Relaxed crystal structures

ScNbFeB2 (Cmmm), relaxed in r2SCAN:
{"group": "Cmmm", "cell": {"a": 8.456, "b": 8.27, "c": 3.331}, "sites": [["Sc", "4h", 0.1824, 0, 0.5], ["Nb", "4j", 0, 0.3193, 0.5], ["Fe", "4e", 0.25, 0.25, 0], ["B", "4i", 0, 0.1116, 0], ["B", "4g", 0.3947, 0, 0]]}

ScMoFeB2 (Cmmm), relaxed in r2SCAN:
{"group": "Cmmm", "cell": {"a": 8.531, "b": 8.135, "c": 3.228}, "sites": [["Sc", "4h", 0.1837, 0, 0.5], ["Mo", "4j", 0, 0.3219, 0.5], ["Fe", "4e", 0.25, 0.25, 0], ["B", "4i", 0, 0.1174, 0], ["B", "4g", 0.3961, 0, 0]]}

Sc2Fe2SiP (Pmc21), relaxed in r2SCAN:
{"group": "Pmc2_1", "cell": {"a": 3.604, "b": 7.605, "c": 6.572}, "sites": [["Sc", "2a", 0, 0.4272, 0.036], ["Sc", "2b", 0.5, 0.0803, 0.9594], ["Fe", "2a", 0, 0.8039, 0.1284], ["Fe", "2b", 0.5, 0.6936, 0.8769], ["Si", "2a", 0, 0.8754, 0.7622], ["P", "2b", 0.5, 0.6162, 0.2407]]}

Sc2MnFeSi2 (Pmc21), relaxed in r2SCAN:
{"group": "Pmc2_1", "cell": {"a": 3.812, "b": 7.582, "c": 6.653}, "sites": [["Sc", "2a", 0, 0.4287, 0.031], ["Sc", "2b", 0.5, 0.0706, 0.9702], ["Mn", "2a", 0, 0.8046, 0.1359], ["Fe", "2b", 0.5, 0.6939, 0.8693], ["Si", "2a", 0, 0.8732, 0.7662], ["Si", "2b", 0.5, 0.6172, 0.2347]]}

ScFeC (P42/mmc), relaxed in PBE:
{"group": "P4_2/mmc", "cell": {"a": 3.575, "c": 6.149}, "sites": [["Sc", "2e", 0, 0, 0.25], ["Fe", "2b", 0.5, 0.5, 0], ["C", "2c", 0, 0.5, 0]]}

Sc2MnFeC2 (P-42m), relaxed in r2SCAN:
{"group": "P-42m", "cell": {"a": 5.236, "c": 6.041}, "sites": [["Sc", "2e", 0.5, 0, 0], ["Sc", "2f", 0.5, 0, 0.5], ["Mn", "2g", 0, 0, 0.2477], ["Fe", "2h", 0.5, 0.5, 0.2795], ["C", "4n", 0.2523, 0.2523, 0.2502]]}

Sc2FeCoC2 (P42/mcm), relaxed in r2SCAN:
{"group": "P4_2/mcm", "cell": {"a": 5.075, "c": 6.179}, "sites": [["Sc", "4e", 0, 0.5, 0.25], ["Fe", "2a", 0, 0, 0], ["Co", "2c", 0.5, 0.5, 0], ["C", "4i", 0.2501, 0.2501, 0]]}

ScMnFe (Imma), relaxed in r2SCAN:
{"group": "Imma", "cell": {"a": 5.055, "b": 5.038, "c": 7.321}, "sites": [["Sc", "4e", 0, 0.25, 0.624], ["Mn", "4a", 0, 0, 0], ["Fe", "4c", 0.25, 0.25, 0.25]]}

MnFeScTe3 (P-6c2), relaxed in r2SCAN:
{"group": "P-6c2", "cell": {"a": 7.108, "c": 6.662}, "sites": [["Sc", "2a", 0, 0, 0], ["Mn", "2c", "1/3", "2/3", 0], ["Fe", "2e", "2/3", "1/3", 0], ["Te", "6k", 0.3434, 0.0055, 0.25]]}
